Relaxed crystal structures

Sc5GeTe5 (C2/m), relaxed in r2SCAN+rVV10:
{"group": "C2/m", "cell": {"a": 12.93, "b": 5.786, "c": 8.139, "beta": 108.67}, "sites": [["Sc", "2a", 0, 0, 0], ["Sc", "4i", 0.344, 0, 0.1586], ["Sc", "4i", 0.3452, 0, 0.6847], ["Ge", "2b", 0, 0.5, 0], ["Te", "2d", 0, 0.5, 0.5], ["Te", "4i", 0.1649, 0, 0.827], ["Te", "4i", 0.1718, 0, 0.3352]]}

Sc3Ni6Ge2 (Im-3m), relaxed in r2SCAN+rVV10:
{"group": "Im-3m", "cell": {"a": 8.477}, "sites": [["Sc", "12e", 0.2838, 0, 0], ["Ni", "24h", 0, 0.34, 0.34], ["Ge", "8c", 0.25, 0.25, 0.25]]}

Nd3GeTe2 (Fddd), relaxed in r2SCAN+rVV10:
{"group": "Fddd", "origin": 2, "cell": {"a": 8.903, "b": 12.521, "c": 26.404}, "sites": [["Nd", "16e", 0.3512, 0.125, 0.125], ["Nd", "32h", 0.1136, 0.364, 0.2126], ["Ge", "16g", 0.125, 0.125, 0.0414], ["Te", "16g", 0.125, 0.125, 0.3777], ["Te", "16g", 0.125, 0.125, 0.5442]]}
